Relaxed structures from a DFT study of Cl substituting for Ru at the Σ7 (321)[-111] symmetric tilt grain boundary in CsCl-type RuAl

They can include metastable forms and reference structures, such as a clean host or a free molecule. Learned potentials proposed many of the starting structures, and made any amorphous part.

A periodic cell (Al90ClRu89), relaxed in r2SCAN with the first 24 atoms held:
180
Lattice="8.6113 -6.4441 0 6.889 6.4441 0 0 0 24.3946" pbc="T T T"
Ru 3.424 -1.049 1.202
Ru 8.591 -1.049 1.202
Ru 13.757 -1.049 1.202
Al 6.037 -1.088 1.291
Al 11.203 -1.088 1.291
Al 7.759 5.356 1.291
Al 5.936 -0.895 22.916
Al 11.103 -0.895 22.916
Al 7.659 5.549 22.916
Ru 3.324 -0.909 22.984
Ru 8.491 -0.909 22.984
Ru 13.658 -0.909 22.984
Al 4.276 -3.051 24.081
Al 9.443 -3.051 24.081
Al 5.999 3.393 24.081
Ru 6.864 -3.088 24.207
Ru 12.03 -3.088 24.207
Ru 8.586 3.356 24.207
Al 7.646 -5.486 24.324
Al 4.201 0.958 24.324
Al 9.368 0.958 24.324
Ru 1.652 1.001 24.379
Ru 6.818 1.001 24.379
Ru 11.985 1.001 24.379
Ru 8.757 -5.146 2.073
Ru 5.314 1.298 2.075
Ru 10.478 1.302 2.073
Al 2.762 1.292 2.18
Al 7.93 1.296 2.182
Al 13.095 1.294 2.178
Ru 5.101 -2.895 2.693
Al 7.689 -2.863 2.744
Ru 10.27 -2.896 2.692
Ru 6.825 3.549 2.698
Al 4.245 3.58 2.747
Al 9.412 3.583 2.756
Ru 1.742 -0.564 3.618
Al 4.336 -0.571 3.628
Ru 6.909 -0.564 3.613
Al 9.505 -0.565 3.623
Ru 12.079 -0.563 3.615
Al 14.673 -0.565 3.628
Ru 6.966 -4.683 4.445
Ru 3.522 1.755 4.449
Al 9.555 -4.699 4.474
Al 6.113 1.748 4.479
Ru 8.688 1.758 4.453
Al 11.279 1.753 4.473
Al 6.022 -2.414 5.146
Al 11.19 -2.416 5.135
Ru 3.456 -2.406 5.177
Ru 8.626 -2.407 5.16
Ru 5.183 4.037 5.162
Al 7.752 4.031 5.164
Al 2.621 -0.117 6.007
Ru 5.207 -0.11 6
Al 7.789 -0.11 5.991
Ru 10.378 -0.102 5.996
Al 12.966 -0.101 5.999
Ru 6.934 6.335 6.006
Al 7.832 -4.245 6.831
Ru 10.406 -4.245 6.826
Al 4.388 2.197 6.832
Ru 6.957 2.195 6.84
Al 9.555 2.215 6.848
Ru 12.125 2.2 6.828
Ru 6.918 -1.968 7.548
Ru 12.079 -1.966 7.524
Al 9.5 -1.95 7.544
Al 4.322 -1.96 7.561
Al 6.046 4.492 7.552
Ru 8.63 4.478 7.59
Al 0.92 0.341 8.389
Ru 3.507 0.349 8.379
Al 6.076 0.331 8.371
Ru 8.677 0.344 8.359
Al 11.252 0.34 8.377
Ru 13.844 0.351 8.394
Al 6.165 -3.776 9.217
Ru 8.74 -3.771 9.224
Al 11.322 -3.777 9.219
Al 7.872 2.65 9.245
Ru 5.256 2.683 9.265
Ru 10.444 2.654 9.27
Al 12.883 -1.479 9.818
Al 7.766 -1.553 9.867
Al 2.586 -1.518 9.899
Ru 5.185 -1.545 9.958
Ru 10.374 -1.537 9.962
Ru 6.897 4.924 9.988
Al 7.885 -5.545 10.677
Al 4.422 0.819 10.695
Ru 7.057 0.751 10.707
Al 9.58 0.832 10.699
Ru 1.857 0.884 10.777
Ru 12.19 0.874 10.783
Al 6.179 2.779 11.635
Al 9.539 -3.385 11.808
Al 11.254 3.055 11.826
Ru 6.955 -3.448 11.961
Ru 3.493 3.043 11.978
Ru 8.66 3.057 11.973
Al 6.112 -1.015 12.146
Al 11.172 -0.926 12.134
Al 7.948 5.464 12.132
Ru 8.606 -1.052 12.185
Ru 3.54 -1.022 12.201
Cl 5.268 4.731 12.409
Ru 6.884 1.038 13.406
Ru 1.727 1.07 13.397
Ru 12.061 1.086 13.387
Al 7.75 -5.347 13.542
Al 4.306 1.088 13.504
Al 9.441 1.052 13.498
Ru 5.02 -1.286 14.319
Ru 10.242 -1.296 14.308
Ru 6.758 5.135 14.264
Al 2.414 -1.266 14.403
Al 7.592 -1.257 14.416
Al 12.737 -1.184 14.489
Ru 8.672 -3.513 14.912
Ru 10.373 2.91 14.89
Al 6.078 -3.558 14.985
Al 11.247 -3.572 14.982
Al 7.785 2.85 14.953
Ru 5.195 2.896 14.987
Al 0.818 0.576 15.829
Ru 3.414 0.576 15.836
Al 5.995 0.577 15.846
Ru 8.589 0.581 15.846
Al 11.151 0.601 15.847
Ru 13.748 0.606 15.842
Al 4.205 -1.75 16.698
Ru 6.808 -1.746 16.678
Al 9.388 -1.737 16.7
Ru 11.972 -1.748 16.706
Al 5.94 4.712 16.692
Ru 8.513 4.694 16.651
Al 7.751 -4.009 17.379
Ru 10.31 -4.035 17.388
Al 4.298 2.415 17.388
Ru 6.869 2.416 17.39
Al 9.47 2.432 17.364
Ru 12.034 2.419 17.399
Ru 8.56 -6.33 18.216
Al 2.531 0.1 18.213
Ru 5.118 0.104 18.221
Al 7.703 0.11 18.224
Ru 10.287 0.113 18.224
Al 12.872 0.114 18.229
Ru 3.369 -2.202 19.058
Al 5.943 -2.204 19.066
Ru 8.541 -2.199 19.063
Al 11.109 -2.208 19.071
Ru 5.098 4.244 19.064
Al 7.667 4.245 19.055
Ru 6.863 -4.484 19.783
Al 9.45 -4.499 19.771
Al 6.004 1.944 19.768
Al 11.173 1.948 19.773
Ru 3.414 1.953 19.782
Ru 8.583 1.96 19.777
Ru 1.67 -0.362 20.601
Ru 6.836 -0.36 20.603
Ru 12.003 -0.36 20.605
Al 4.262 -0.344 20.602
Al 9.428 -0.34 20.604
Al 14.597 -0.34 20.602
Ru 5.047 -2.681 21.477
Al 7.616 -2.694 21.458
Ru 10.213 -2.681 21.476
Al 4.17 3.748 21.457
Al 9.338 3.749 21.455
Ru 6.769 3.763 21.472
Al 2.623 1.502 22.104
Al 7.791 1.502 22.102
Al 12.958 1.503 22.105
Ru 8.633 -4.933 22.183
Ru 5.189 1.512 22.182
Ru 10.355 1.511 22.183

A periodic cell (Al90ClRu89), relaxed in r2SCAN with the first 24 atoms held:
180
Lattice="8.6113 -6.4441 0 6.889 6.4441 0 0 0 24.3946" pbc="T T T"
Ru 3.424 -1.049 1.202
Ru 8.591 -1.049 1.202
Ru 13.757 -1.049 1.202
Al 6.037 -1.088 1.291
Al 11.203 -1.088 1.291
Al 7.759 5.356 1.291
Al 5.936 -0.895 22.916
Al 11.103 -0.895 22.916
Al 7.659 5.549 22.916
Ru 3.324 -0.909 22.984
Ru 8.491 -0.909 22.984
Ru 13.658 -0.909 22.984
Al 4.276 -3.051 24.081
Al 9.443 -3.051 24.081
Al 5.999 3.393 24.081
Ru 6.864 -3.088 24.207
Ru 12.03 -3.088 24.207
Ru 8.586 3.356 24.207
Al 7.646 -5.486 24.324
Al 4.201 0.958 24.324
Al 9.368 0.958 24.324
Ru 1.652 1.001 24.379
Ru 6.818 1.001 24.379
Ru 11.985 1.001 24.379
Ru 8.749 -5.13 2.071
Ru 5.306 1.313 2.07
Ru 10.473 1.314 2.072
Al 2.756 1.31 2.174
Al 7.924 1.309 2.178
Al 13.09 1.309 2.179
Ru 5.089 -2.88 2.699
Ru 10.255 -2.88 2.697
Ru 6.81 3.563 2.698
Al 7.676 -2.849 2.754
Al 4.231 3.595 2.75
Al 9.398 3.595 2.752
Ru 1.729 -0.542 3.612
Al 4.325 -0.545 3.627
Ru 6.897 -0.543 3.614
Al 9.49 -0.546 3.626
Ru 12.062 -0.542 3.615
Al 14.657 -0.543 3.624
Ru 3.499 1.782 4.444
Ru 6.945 -4.659 4.455
Al 9.535 -4.671 4.474
Al 6.09 1.771 4.473
Ru 8.67 1.783 4.452
Al 11.261 1.774 4.478
Al 11.169 -2.389 5.143
Al 7.726 4.058 5.143
Ru 3.438 -2.381 5.167
Al 6.005 -2.387 5.152
Ru 8.603 -2.381 5.168
Ru 5.159 4.066 5.162
Al 2.601 -0.076 5.995
Ru 5.188 -0.078 6.001
Al 7.767 -0.079 6
Ru 10.352 -0.075 5.999
Al 12.936 -0.073 6.001
Ru 6.907 6.37 5.997
Ru 10.374 -4.208 6.833
Al 4.355 2.233 6.819
Ru 6.935 2.233 6.828
Al 9.533 2.236 6.845
Ru 12.101 2.235 6.843
Al 7.807 -4.207 6.85
Al 9.458 -1.914 7.547
Ru 12.046 -1.926 7.545
Al 6.017 4.534 7.538
Ru 8.607 4.511 7.549
Al 4.298 -1.913 7.551
Ru 6.886 -1.93 7.564
Al 0.877 0.38 8.371
Ru 3.465 0.387 8.371
Al 6.046 0.372 8.386
Ru 8.635 0.394 8.378
Al 11.208 0.376 8.383
Ru 13.8 0.392 8.387
Al 6.136 -3.728 9.247
Al 11.293 -3.727 9.229
Ru 5.239 2.708 9.201
Al 7.842 2.717 9.232
Ru 8.706 -3.733 9.275
Ru 10.426 2.718 9.264
Al 2.496 -1.467 9.862
Al 7.676 -1.482 9.891
Al 12.836 -1.481 9.864
Ru 6.837 4.975 9.939
Ru 5.115 -1.492 9.969
Ru 10.271 -1.48 9.951
Al 7.804 -5.517 10.718
Al 4.381 0.914 10.672
Al 9.542 0.931 10.698
Ru 1.793 0.933 10.763
Ru 6.989 0.911 10.754
Ru 12.14 0.932 10.779
Al 6.029 3.073 11.658
Ru 3.423 3.059 11.864
Al 11.203 3.082 11.923
Al 9.468 -3.334 11.973
Ru 6.888 -3.344 12.052
Ru 3.441 -0.972 12.108
Al 11.235 -0.956 12.111
Ru 13.772 -0.989 12.129
Al 6.068 -0.92 12.13
Ru 8.605 -0.912 12.148
Ru 8.593 3.124 12.077
Al 7.765 5.524 12.114
Al 4.275 1.036 13.431
Ru 12.106 1.049 13.385
Ru 1.766 1.052 13.405
Ru 6.881 1.101 13.447
Al 7.782 -5.443 13.493
Al 9.515 1.033 13.474
Ru 10.266 -1.371 14.284
Ru 5.064 -1.321 14.289
Ru 6.83 5.029 14.296
Al 2.488 -1.294 14.356
Al 7.633 -1.327 14.355
Al 12.78 -1.245 14.376
Cl 5.806 2.853 14.789
Al 6.154 -3.608 14.947
Ru 8.672 -3.599 14.907
Al 8.133 2.843 14.938
Ru 10.527 2.859 14.889
Al 11.197 -3.613 15.026
Al 0.845 0.527 15.832
Ru 3.456 0.548 15.834
Ru 8.609 0.537 15.814
Al 11.187 0.521 15.829
Ru 13.774 0.536 15.836
Al 6.052 0.367 15.895
Al 4.282 -1.784 16.7
Ru 6.88 -1.83 16.666
Al 9.436 -1.791 16.675
Ru 12.033 -1.785 16.68
Ru 8.587 4.658 16.656
Al 6.019 4.803 16.783
Ru 6.893 2.397 17.315
Al 7.78 -4.076 17.383
Ru 10.334 -4.074 17.401
Al 9.515 2.382 17.369
Ru 12.067 2.373 17.381
Al 4.275 2.371 17.5
Al 2.576 0.08 18.238
Ru 5.144 0.083 18.214
Al 7.728 0.075 18.207
Ru 10.315 0.071 18.21
Al 12.909 0.092 18.234
Ru 8.618 -6.333 18.257
Ru 3.402 -2.23 19.058
Al 5.966 -2.23 19.054
Ru 8.563 -2.22 19.054
Al 11.133 -2.242 19.074
Ru 5.121 4.223 19.057
Al 7.695 4.22 19.055
Ru 8.582 1.935 19.746
Ru 6.877 -4.503 19.787
Al 9.471 -4.497 19.795
Ru 3.428 1.928 19.826
Al 6.024 1.928 19.751
Al 11.182 1.922 19.765
Ru 1.685 -0.376 20.61
Al 4.278 -0.368 20.602
Ru 6.847 -0.379 20.596
Al 9.44 -0.353 20.593
Ru 12.014 -0.376 20.602
Al 14.607 -0.363 20.611
Al 9.348 3.734 21.443
Ru 5.059 -2.695 21.478
Al 7.628 -2.703 21.456
Ru 10.225 -2.687 21.486
Al 4.186 3.744 21.459
Ru 6.784 3.745 21.474
Al 2.625 1.496 22.125
Al 7.799 1.488 22.086
Al 12.957 1.491 22.103
Ru 8.633 -4.941 22.187
Ru 5.199 1.501 22.18
Ru 10.35 1.502 22.172

A slab (Al90ClRu89, net moment 6 μB), relaxed in r2SCAN with the first 24 atoms held:
180
Lattice="8.6113 -6.4441 0 6.889 6.4441 0 0 0 36.19" pbc="T T F"
Al 6.046 -1.102 15.931
Al 11.212 -1.102 15.931
Al 7.768 5.342 15.931
Ru 3.434 -1.059 16.024
Ru 8.601 -1.059 16.024
Ru 13.768 -1.059 16.024
Ru 1.659 0.991 17.229
Ru 6.826 0.991 17.229
Ru 11.992 0.991 17.229
Al 7.652 -5.491 17.29
Al 4.207 0.953 17.29
Al 9.374 0.953 17.29
Ru 6.867 -3.093 17.421
Ru 12.033 -3.093 17.421
Ru 8.589 3.351 17.421
Al 4.282 -3.061 17.555
Al 9.449 -3.061 17.555
Al 6.005 3.383 17.555
Ru 3.332 -0.911 18.633
Ru 8.499 -0.911 18.633
Ru 13.665 -0.911 18.633
Al 5.945 -0.894 18.704
Al 11.111 -0.894 18.704
Al 7.667 5.55 18.704
Al 7.631 -5.663 6.506
Al 4.186 0.78 6.506
Al 9.353 0.781 6.506
Ru 1.624 0.767 6.578
Ru 6.791 0.767 6.578
Ru 11.958 0.767 6.578
Ru 5.245 -1.435 7.224
Ru 10.412 -1.435 7.225
Ru 6.968 5.009 7.224
Al 2.676 -1.514 7.281
Al 7.843 -1.514 7.281
Al 13.009 -1.514 7.282
Ru 8.778 -3.811 7.875
Ru 5.334 2.633 7.875
Ru 10.501 2.633 7.875
Al 6.173 -3.742 7.994
Al 11.34 -3.742 7.994
Al 7.895 2.702 7.994
Ru 3.469 0.365 8.843
Ru 8.635 0.365 8.844
Ru 13.802 0.365 8.844
Al 0.883 0.329 8.905
Al 6.05 0.329 8.905
Al 11.217 0.329 8.906
Ru 6.952 -1.952 9.628
Ru 12.119 -1.952 9.628
Al 4.36 -1.943 9.614
Al 9.527 -1.943 9.614
Al 6.082 4.5 9.614
Ru 8.674 4.492 9.628
Al 7.852 -4.229 10.344
Al 4.407 2.215 10.344
Al 9.574 2.215 10.344
Ru 10.421 -4.228 10.375
Ru 6.976 2.216 10.375
Ru 12.143 2.216 10.375
Al 2.619 -0.107 11.22
Ru 5.199 -0.102 11.215
Al 7.785 -0.107 11.221
Ru 10.366 -0.101 11.215
Al 12.952 -0.106 11.221
Ru 6.921 6.342 11.215
Ru 3.467 -2.402 12.016
Al 6.038 -2.399 12.049
Ru 8.634 -2.402 12.016
Al 11.205 -2.399 12.049
Ru 5.189 4.042 12.016
Al 7.76 4.045 12.049
Al 9.552 -4.683 12.733
Al 6.108 1.761 12.733
Al 11.275 1.761 12.733
Ru 6.962 -4.68 12.75
Ru 3.517 1.765 12.75
Ru 8.684 1.765 12.75
Ru 1.738 -0.558 13.602
Al 4.333 -0.572 13.589
Ru 6.905 -0.559 13.602
Al 9.499 -0.572 13.589
Ru 12.072 -0.558 13.602
Al 14.666 -0.572 13.589
Al 7.702 -2.863 14.445
Al 4.257 3.581 14.444
Al 9.424 3.581 14.444
Ru 5.109 -2.897 14.514
Ru 10.276 -2.897 14.514
Ru 6.831 3.547 14.514
Al 2.778 1.297 15.032
Al 7.944 1.297 15.032
Al 13.111 1.297 15.032
Ru 8.771 -5.151 15.141
Ru 5.325 1.294 15.141
Ru 10.492 1.294 15.141
Ru 8.639 -4.948 19.432
Ru 5.194 1.497 19.434
Ru 10.36 1.496 19.432
Al 2.629 1.494 19.514
Al 7.793 1.495 19.507
Al 12.959 1.493 19.507
Ru 5.064 -2.686 20.152
Al 7.636 -2.706 20.165
Ru 10.237 -2.689 20.152
Al 4.195 3.739 20.177
Al 9.36 3.739 20.172
Ru 6.79 3.757 20.151
Ru 1.687 -0.378 21.026
Al 4.281 -0.355 21.03
Ru 6.854 -0.377 21.025
Al 9.449 -0.358 21.026
Ru 12.023 -0.379 21.03
Al 14.616 -0.36 21.032
Ru 6.863 -4.509 21.828
Al 9.45 -4.525 21.839
Ru 3.423 1.94 21.844
Al 6.007 1.928 21.842
Ru 8.584 1.936 21.829
Al 11.169 1.926 21.833
Ru 3.397 -2.214 22.574
Al 5.968 -2.217 22.572
Ru 8.562 -2.218 22.567
Al 11.141 -2.217 22.591
Ru 5.119 4.229 22.586
Al 7.694 4.224 22.585
Ru 8.582 -6.366 23.436
Al 2.553 0.077 23.415
Ru 5.135 0.093 23.432
Al 7.722 0.088 23.404
Ru 10.304 0.087 23.425
Al 12.894 0.081 23.421
Al 7.719 -4.062 24.202
Ru 10.305 -4.07 24.213
Al 4.291 2.405 24.243
Ru 6.859 2.387 24.223
Al 9.445 2.399 24.201
Ru 12.026 2.38 24.203
Al 4.254 -1.766 24.961
Ru 6.842 -1.755 24.965
Al 9.423 -1.771 24.954
Ru 12.022 -1.754 25.002
Al 5.98 4.671 25.006
Ru 8.566 4.685 24.99
Ru 3.432 0.544 25.803
Ru 8.595 0.544 25.789
Ru 13.764 0.524 25.825
Al 6.021 0.572 25.838
Al 11.193 0.552 25.825
Al 0.857 0.539 25.851
Al 6.006 -3.608 26.566
Ru 8.58 -3.621 26.561
Al 11.174 -3.595 26.576
Al 7.722 2.837 26.602
Ru 10.309 2.846 26.57
Ru 5.138 2.862 26.679
Al 2.561 -1.294 27.347
Ru 5.144 -1.309 27.312
Al 7.711 -1.343 27.309
Ru 10.283 -1.314 27.309
Al 12.858 -1.307 27.426
Ru 6.834 5.144 27.432
Al 7.772 -5.435 28.179
Al 4.357 0.977 28.174
Al 9.513 1.009 28.156
Ru 6.972 0.952 28.283
Ru 12.068 1.017 28.26
Ru 1.766 1.076 28.288
Ru 6.855 -3.153 28.947
Al 4.31 -3.13 28.925
Al 9.396 -3.107 28.907
Al 6.114 3.222 28.987
Ru 8.643 3.299 28.954
Ru 11.922 -3.148 29.05
Ru 8.491 -0.851 29.641
Al 11.027 -0.848 29.597
Al 7.852 5.56 29.599
Ru 3.436 -0.867 29.679
Al 5.931 -0.907 29.657
Cl 4.898 3.38 30.902

A slab (Al90ClRu89, net moment 6.3 μB), relaxed in r2SCAN with the first 24 atoms held:
180
Lattice="8.6113 -6.4441 0 6.889 6.4441 0 0 0 36.19" pbc="T T F"
Al 6.046 -1.102 15.931
Al 11.212 -1.102 15.931
Al 7.768 5.342 15.931
Ru 3.434 -1.059 16.024
Ru 8.601 -1.059 16.024
Ru 13.768 -1.059 16.024
Ru 1.659 0.991 17.229
Ru 6.826 0.991 17.229
Ru 11.992 0.991 17.229
Al 7.652 -5.491 17.29
Al 4.207 0.953 17.29
Al 9.374 0.953 17.29
Ru 6.867 -3.093 17.421
Ru 12.033 -3.093 17.421
Ru 8.589 3.351 17.421
Al 4.282 -3.061 17.555
Al 9.449 -3.061 17.555
Al 6.005 3.383 17.555
Ru 3.332 -0.911 18.633
Ru 8.499 -0.911 18.633
Ru 13.665 -0.911 18.633
Al 5.945 -0.894 18.704
Al 11.111 -0.894 18.704
Al 7.667 5.55 18.704
Al 7.631 -5.663 6.506
Al 4.186 0.781 6.506
Al 9.353 0.781 6.506
Ru 1.624 0.766 6.578
Ru 6.791 0.766 6.578
Ru 11.957 0.766 6.578
Ru 5.246 -1.435 7.225
Ru 10.413 -1.435 7.225
Ru 6.968 5.009 7.225
Al 2.677 -1.515 7.281
Al 7.843 -1.515 7.281
Al 13.01 -1.515 7.281
Ru 8.778 -3.811 7.876
Ru 5.334 2.633 7.876
Ru 10.501 2.633 7.876
Al 6.173 -3.742 7.994
Al 11.34 -3.742 7.994
Al 7.895 2.702 7.994
Ru 3.468 0.365 8.843
Ru 8.635 0.365 8.843
Ru 13.802 0.365 8.843
Al 0.883 0.329 8.906
Al 6.05 0.329 8.906
Al 11.217 0.329 8.906
Ru 6.952 -1.952 9.628
Ru 12.119 -1.952 9.628
Al 4.36 -1.943 9.615
Al 9.527 -1.943 9.615
Al 6.082 4.501 9.615
Ru 8.674 4.492 9.628
Al 7.852 -4.229 10.344
Al 4.407 2.215 10.344
Al 9.574 2.215 10.344
Ru 10.421 -4.228 10.375
Ru 6.976 2.216 10.375
Ru 12.143 2.216 10.375
Al 2.619 -0.106 11.22
Ru 5.199 -0.102 11.215
Al 7.785 -0.106 11.221
Ru 10.366 -0.101 11.215
Al 12.952 -0.106 11.221
Ru 6.921 6.342 11.215
Ru 3.467 -2.402 12.016
Al 6.038 -2.399 12.049
Ru 8.634 -2.402 12.016
Al 11.204 -2.399 12.049
Ru 5.189 4.042 12.016
Al 7.76 4.045 12.049
Al 9.552 -4.683 12.733
Al 6.108 1.761 12.733
Al 11.275 1.761 12.733
Ru 6.961 -4.68 12.75
Ru 3.517 1.765 12.75
Ru 8.684 1.764 12.75
Ru 1.738 -0.559 13.602
Al 4.333 -0.572 13.589
Ru 6.904 -0.559 13.602
Al 9.499 -0.572 13.589
Ru 12.071 -0.558 13.602
Al 14.666 -0.572 13.589
Al 7.702 -2.863 14.444
Al 4.257 3.581 14.444
Al 9.424 3.581 14.444
Ru 5.109 -2.897 14.514
Ru 10.276 -2.897 14.514
Ru 6.832 3.547 14.514
Al 2.777 1.297 15.032
Al 7.944 1.297 15.032
Al 13.111 1.297 15.032
Ru 8.77 -5.151 15.141
Ru 5.325 1.294 15.141
Ru 10.492 1.293 15.141
Ru 8.639 -4.946 19.433
Ru 5.194 1.497 19.434
Ru 10.361 1.495 19.432
Al 2.628 1.495 19.511
Al 7.792 1.494 19.507
Al 12.96 1.494 19.508
Ru 5.065 -2.687 20.151
Al 7.638 -2.705 20.172
Ru 10.237 -2.688 20.153
Al 4.195 3.739 20.175
Al 9.36 3.739 20.172
Ru 6.79 3.757 20.15
Ru 1.686 -0.377 21.025
Al 4.28 -0.357 21.029
Ru 6.855 -0.377 21.028
Al 9.449 -0.36 21.028
Ru 12.022 -0.379 21.03
Al 14.616 -0.358 21.029
Ru 6.864 -4.509 21.831
Al 9.45 -4.521 21.842
Ru 3.42 1.938 21.838
Al 6.007 1.929 21.84
Ru 8.586 1.935 21.827
Al 11.17 1.925 21.836
Ru 3.396 -2.215 22.576
Al 5.967 -2.221 22.571
Ru 8.565 -2.216 22.577
Al 11.141 -2.218 22.592
Ru 5.12 4.232 22.58
Al 7.694 4.225 22.583
Ru 8.582 -6.363 23.432
Al 2.55 0.075 23.41
Ru 5.135 0.091 23.428
Al 7.727 0.091 23.411
Ru 10.304 0.085 23.429
Al 12.892 0.081 23.425
Al 7.721 -4.063 24.207
Ru 10.306 -4.067 24.22
Al 4.286 2.404 24.221
Ru 6.862 2.387 24.218
Al 9.445 2.395 24.204
Ru 12.025 2.379 24.206
Al 4.253 -1.768 24.962
Ru 6.844 -1.757 24.959
Al 9.433 -1.762 24.982
Ru 12.015 -1.753 25.006
Al 5.975 4.679 24.994
Ru 8.563 4.684 24.991
Al 0.85 0.539 25.848
Ru 3.425 0.537 25.794
Ru 8.597 0.545 25.805
Al 11.188 0.545 25.835
Ru 13.756 0.531 25.832
Al 6.025 0.562 25.829
Al 6.01 -3.593 26.561
Ru 8.592 -3.612 26.566
Al 11.18 -3.596 26.594
Ru 5.138 2.846 26.61
Al 7.723 2.837 26.603
Ru 10.307 2.846 26.572
Ru 5.136 -1.303 27.316
Al 7.707 -1.339 27.296
Al 2.553 -1.31 27.35
Ru 10.302 -1.307 27.38
Al 12.858 -1.316 27.421
Ru 6.822 5.147 27.42
Al 7.787 -5.419 28.179
Al 4.351 0.983 28.166
Al 9.509 1.032 28.177
Ru 1.777 1.041 28.276
Ru 6.953 0.958 28.288
Ru 12.08 1.045 28.254
Al 4.284 -3.118 28.93
Ru 6.859 -3.142 28.943
Al 9.425 -3.144 28.91
Al 6.046 3.232 28.908
Ru 12.056 -3.213 29.034
Ru 8.598 3.301 28.972
Ru 8.466 -0.858 29.628
Al 7.817 5.555 29.611
Ru 3.407 -0.858 29.684
Al 5.896 -0.907 29.665
Al 11.03 -0.79 29.667
Cl 12.214 -1.94 31.184
